Relaxed surfaces of ScIr2B2 (I4/mmm)

Miller indices refer to the conventional cell with roughly a = 3.8 Å, c = 8.4 Å. A slab's termination, or an adsorbate's site, needn't be the most stable one. Unless it was free, the lattice is the bulk crystal's, which may come from another functional.

A (001) slab (8 B, 8 Ir and 4 Sc atoms), relaxed in r2SCAN:
20
Lattice="5.396 0 0 0 5.396 0 0 0 23.355" pbc="T T F"
Sc 0 0 7.69
B 2.698 0 8.618
B 0 2.698 8.618
Ir 1.365 1.365 9.556
Ir 4.031 1.365 9.556
Ir 1.365 4.031 9.556
Ir 4.031 4.031 9.556
B 0 0 10.702
B 2.698 2.698 10.754
Sc 2.698 0 11.677
Sc 0 2.698 11.677
B 0 0 12.601
B 2.698 2.698 12.653
Ir 1.333 1.333 13.799
Ir 4.063 1.333 13.799
Ir 1.333 4.063 13.799
Ir 4.063 4.063 13.799
B 2.698 0 14.737
B 0 2.698 14.737
Sc 2.698 2.698 15.664

A (001) slab with H added as an adsorbate (8 B, 1 H, 8 Ir and 4 Sc atoms), relaxed in r2SCAN with the first 11 atoms held:
21
Lattice="5.396 0 0 0 5.396 0 0 0 23.355" pbc="T T F"
Sc 0 0 6.44
B 2.698 0 7.368
B 0 2.698 7.368
Ir 1.365 1.365 8.306
Ir 4.031 1.365 8.306
Ir 1.365 4.031 8.306
Ir 4.031 4.031 8.306
B 0 0 9.452
B 2.698 2.698 9.504
Sc 2.698 0 10.427
Sc 0 2.698 10.427
B 5.369 0 11.374
B 2.71 2.698 11.429
Ir 1.329 1.324 12.538
Ir 1.329 4.072 12.538
Ir 4.052 1.332 12.59
Ir 4.052 4.065 12.59
B 2.694 0 13.516
B 0.018 2.698 13.595
Sc 2.576 2.698 14.411
H 0.173 2.698 14.853

A (001) slab with S added as an adsorbate (8 B, 8 Ir, 1 S and 4 Sc atoms), relaxed in r2SCAN with the first 11 atoms held:
21
Lattice="5.396 0 0 0 5.396 0 0 0 23.355" pbc="T T F"
Sc 0 0 6.44
B 2.698 0 7.368
B 0 2.698 7.368
Ir 1.365 1.365 8.306
Ir 4.031 1.365 8.306
Ir 1.365 4.031 8.306
Ir 4.031 4.031 8.306
B 0 0 9.452
B 2.698 2.698 9.504
Sc 2.698 0 10.427
Sc 0 2.698 10.427
B 0.005 0 11.383
B 2.694 2.698 11.426
Ir 1.34 1.337 12.546
Ir 4.054 1.335 12.536
Ir 1.34 4.059 12.546
Ir 4.054 4.061 12.536
B 2.697 0 13.408
B 5.393 2.698 13.565
Sc 2.739 2.698 14.621
S 5.344 2.698 15.438

A (001) slab (8 B, 8 Ir and 4 Sc atoms), relaxed in HSE06+D4 with the first 11 atoms held:
20
Lattice="5.396 0 0 0 5.396 0 0 0 23.355" pbc="T T F"
Sc 0 0 6.44
B 2.698 0 7.368
B 0 2.698 7.368
Ir 1.365 1.365 8.306
Ir 4.031 1.365 8.306
Ir 1.365 4.031 8.306
Ir 4.031 4.031 8.306
B 0 0 9.452
B 2.698 2.698 9.504
Sc 2.698 0 10.427
Sc 0 2.698 10.427
B 0 0 11.311
B 2.698 2.698 11.351
Ir 1.334 1.334 12.49
Ir 4.062 1.334 12.49
Ir 1.334 4.062 12.49
Ir 4.062 4.062 12.49
B 2.698 0 13.407
B 0 2.698 13.407
Sc 2.698 2.698 14.344

A (001) slab with H added as an adsorbate (8 B, 1 H, 8 Ir and 4 Sc atoms), relaxed in HSE06+D4 with the first 11 atoms held:
21
Lattice="5.396 0 0 0 5.396 0 0 0 23.355" pbc="T T F"
Sc 0 0 6.44
B 2.698 0 7.368
B 0 2.698 7.368
Ir 1.365 1.365 8.306
Ir 4.031 1.365 8.306
Ir 1.365 4.031 8.306
Ir 4.031 4.031 8.306
B 0 0 9.452
B 2.698 2.698 9.504
Sc 2.698 0 10.427
Sc 0 2.698 10.427
B 5.365 0 11.321
B 2.716 2.698 11.376
Ir 1.331 1.321 12.471
Ir 4.054 1.329 12.535
Ir 1.331 4.075 12.471
Ir 4.054 4.067 12.535
B 2.695 0 13.431
B 0.026 2.698 13.503
Sc 2.548 2.698 14.33
H 0.198 2.698 14.758

A (001) slab with S added as an adsorbate (8 B, 8 Ir, 1 S and 4 Sc atoms), relaxed in HSE06+D4 with the first 11 atoms held:
21
Lattice="5.396 0 0 0 5.396 0 0 0 23.355" pbc="T T F"
Sc 0 0 6.44
B 2.698 0 7.368
B 0 2.698 7.368
Ir 1.365 1.365 8.306
Ir 4.031 1.365 8.306
Ir 1.365 4.031 8.306
Ir 4.031 4.031 8.306
B 0 0 9.452
B 2.698 2.698 9.504
Sc 2.698 0 10.427
Sc 0 2.698 10.427
B 0.008 0 11.337
B 2.691 2.698 11.377
Ir 1.345 1.333 12.489
Ir 4.05 1.33 12.47
Ir 1.345 4.063 12.489
Ir 4.05 4.066 12.47
B 2.696 0 13.35
B 5.392 2.698 13.456
Sc 2.775 2.698 14.534
S 5.286 2.698 15.32

A (001) slab (16 B, 16 Ir and 8 Sc atoms), relaxed in r2SCAN:
40
Lattice="5.396 0 0 0 5.396 0 0 0 31.8099" pbc="T T F"
Sc 0 0 7.717
B 2.698 0 8.638
B 0 2.698 8.638
Ir 1.367 1.367 9.567
Ir 4.029 1.367 9.567
Ir 1.367 4.029 9.567
Ir 4.029 4.029 9.567
B 0 0 10.715
B 2.698 2.698 10.767
Sc 2.698 0 11.677
Sc 0 2.698 11.677
B 0 0 12.667
B 2.698 2.698 12.686
Ir 1.348 1.348 13.798
Ir 4.048 1.348 13.798
Ir 1.348 4.048 13.798
Ir 4.048 4.048 13.798
B 2.698 0 14.934
B 0 2.698 14.934
Sc 0 0 15.899
Sc 2.698 2.698 15.91
B 2.698 0 16.876
B 0 2.698 16.876
Ir 1.35 1.35 18.012
Ir 4.046 1.35 18.012
Ir 1.35 4.046 18.012
Ir 4.046 4.046 18.012
B 0 0 19.124
B 2.698 2.698 19.143
Sc 2.698 0 20.133
Sc 0 2.698 20.133
B 0 0 21.043
B 2.698 2.698 21.095
Ir 1.331 1.331 22.243
Ir 4.065 1.331 22.243
Ir 1.331 4.065 22.243
Ir 4.065 4.065 22.243
B 2.698 0 23.172
B 0 2.698 23.172
Sc 2.698 2.698 24.093

A (001) slab (8 B, 8 Ir and 4 Sc atoms), relaxed in r2SCAN with the first 8 atoms held:
20
Lattice="3.8156 0 0 0 3.8156 0 0 0 30.8208" pbc="T T F"
B 0 0 12.667
Ir 1.908 0 13.791
Ir 0 1.908 13.791
B 1.908 1.908 14.916
Sc 0 0 15.905
B 1.908 1.908 16.894
Ir 1.908 0 18.019
Ir 0 1.908 18.019
Sc 0 0 7.587
B 1.908 1.908 8.457
Ir 1.908 0 9.545
Ir 0 1.908 9.545
B 0 0 10.724
Sc 1.908 1.908 11.683
B 0 0 19.145
Sc 1.908 1.908 20.122
B 0 0 21.172
Ir 1.908 0 22.254
Ir 0 1.908 22.254
B 1.908 1.908 22.985

A (112) slab (12 B, 12 Ir and 6 Sc atoms), relaxed in r2SCAN:
30
Lattice="5.0151 0 0 0 5.396 0 0 0 27.3358" pbc="T T F"
Sc 4.13 2.698 7.746
B 3.265 0 7.996
Ir 1.656 1.349 8.239
Ir 1.656 4.047 8.239
B 4.987 0 8.338
B 1.36 2.698 9.856
Ir 4.539 1.342 10.142
Ir 4.539 4.054 10.142
Sc 1.962 0 10.484
B 2.927 2.698 10.892
B 4.832 0 11.957
Sc 0.692 2.698 12.32
Ir 3.236 1.344 12.584
Ir 3.236 4.052 12.584
B 1.491 0 13.049
B 3.394 2.698 14.287
Ir 1.648 1.354 14.752
Ir 1.648 4.042 14.752
Sc 4.193 0 15.016
B 0.053 2.698 15.379
B 1.957 0 16.444
Sc 2.922 2.698 16.852
Ir 0.345 1.356 17.194
Ir 0.345 4.04 17.194
B 3.525 0 17.48
B 4.913 2.698 18.998
Ir 3.229 1.349 19.097
Ir 3.229 4.047 19.097
B 1.62 2.698 19.34
Sc 0.755 0 19.59

A (105) slab (28 B, 28 Ir and 14 Sc atoms), relaxed in r2SCAN:
70
Lattice="7.6312 0 0 -1.9078 10.4337 0 0 0 25.7218" pbc="T T F"
Sc -0.005 0.07 7.677
B 1.935 2.343 7.82
B 5.697 2.332 7.812
Ir 5.728 4.446 7.982
Ir 1.904 4.457 7.996
Ir -0.001 2.612 8.482
Ir 3.817 2.608 8.578
B 3.818 4.836 8.937
B -0.002 4.933 8.883
Sc 1.918 6.82 9.093
Sc 5.711 6.774 9.132
Ir 1.916 0.856 9.344
Ir 5.716 0.856 9.346
B 0.005 9.137 9.311
B 3.811 9.133 9.308
Ir 5.724 9.528 10.147
Ir 1.908 9.55 10.119
B 3.816 1.344 10.406
B 0 1.352 10.384
Sc 1.889 3.476 10.483
Sc 5.741 3.473 10.489
B -0.002 5.602 10.695
B 3.818 5.588 10.711
Ir -0.004 7.8 10.95
Ir 3.819 7.799 10.952
Ir 1.907 6.075 11.744
Ir 5.724 6.067 11.77
B 5.725 8.249 12.026
B 1.906 8.291 11.984
Sc 0.007 10.419 12.041
Sc 3.808 10.415 12.042
B 0.001 2.138 12.165
B 3.815 2.123 12.19
Ir 0.001 4.308 12.469
Ir 3.815 4.303 12.475
Ir 1.908 2.579 13.247
Ir 5.723 2.574 13.253
B 1.908 4.76 13.531
B 5.723 4.745 13.557
Sc 0.007 6.902 13.68
Sc 3.808 6.898 13.68
B 1.91 9.026 13.737
B 5.721 9.067 13.695
Ir -0.001 0.815 13.952
Ir 3.816 0.808 13.978
Ir -0.004 9.518 14.77
Ir 3.82 9.516 14.772
B 1.905 1.295 15.011
B 5.726 1.281 15.027
Sc -0.018 3.409 15.232
Sc 3.834 3.407 15.239
B 1.908 5.539 15.315
B 5.723 5.531 15.338
Ir 1.908 7.766 15.603
Ir 5.723 7.789 15.575
Ir 0.008 6.027 16.376
Ir 3.808 6.026 16.378
B 0.005 8.183 16.414
B 3.81 8.18 16.411
Sc 0.013 0.109 16.59
Sc 3.805 0.063 16.629
B 1.905 2.047 16.785
B 5.726 1.95 16.838
Ir 1.906 4.275 17.143
Ir 5.724 4.271 17.24
Ir -0.004 2.436 17.74
Ir 3.82 2.426 17.725
B 3.789 4.54 17.902
B 0.027 4.551 17.91
Sc 5.728 6.813 18.044

A (114) slab (28 B, 28 Ir and 14 Sc atoms), relaxed in r2SCAN:
70
Lattice="5.396 0 0 0 13.7097 0 0 0 26.5474" pbc="T T F"
Sc 0 13.532 7.743
B 2.698 0.772 8.401
Ir 1.34 2.41 8.407
Ir 4.056 2.41 8.407
Ir 1.379 9.405 8.371
Ir 4.017 9.405 8.371
B 0 7.847 8.469
B 2.698 3.975 8.591
B 0 10.973 8.586
Sc 0 4.711 9.032
Sc 2.698 11.591 9.241
B 2.698 5.32 9.803
Ir 1.375 7.073 9.817
Ir 4.021 7.073 9.817
Ir 1.354 0.212 9.987
Ir 4.042 0.212 9.987
B 2.698 8.941 9.985
B 0 12.18 9.991
B 0 2.094 10.062
Sc 0 9.428 10.729
Sc 2.698 2.563 10.795
B 0 6.743 11.521
B 0 3.198 11.571
Ir 1.349 4.974 11.558
Ir 4.047 4.974 11.558
B 2.698 10.053 11.591
Ir 1.352 11.85 11.702
Ir 4.044 11.85 11.702
B 2.698 13.578 11.794
Sc 2.698 7.376 12.329
Sc 0 0.489 12.476
B 0 7.946 13.12
B 2.698 1.087 13.273
Ir 1.353 2.849 13.274
Ir 4.043 2.849 13.274
B 2.698 4.61 13.274
Ir 1.342 9.704 13.274
Ir 4.054 9.704 13.274
B 0 11.461 13.427
Sc 0 5.209 14.071
Sc 2.698 12.031 14.219
B 2.698 5.829 14.754
Ir 1.352 7.557 14.845
Ir 4.044 7.557 14.845
Ir 1.349 0.724 14.99
Ir 4.047 0.724 14.99
B 0 2.499 14.977
B 2.698 9.354 14.957
B 0 12.665 15.026
Sc 2.698 3.135 15.752
Sc 0 9.979 15.818
B 0 3.603 16.485
Ir 1.354 5.486 16.56
Ir 4.042 5.486 16.56
B 0 7.227 16.556
B 2.698 10.466 16.562
B 2.698 0.377 16.744
Ir 1.375 12.334 16.73
Ir 4.021 12.334 16.73
Sc 2.698 7.817 17.306
Sc 0 0.987 17.516
B 2.698 1.722 17.956
B 0 8.435 17.962
Ir 1.34 3.288 18.141
Ir 4.056 3.288 18.141
B 2.698 4.925 18.146
B 0 11.56 18.078
Ir 1.379 10.002 18.176
Ir 4.017 10.002 18.176
Sc 0 5.876 18.805
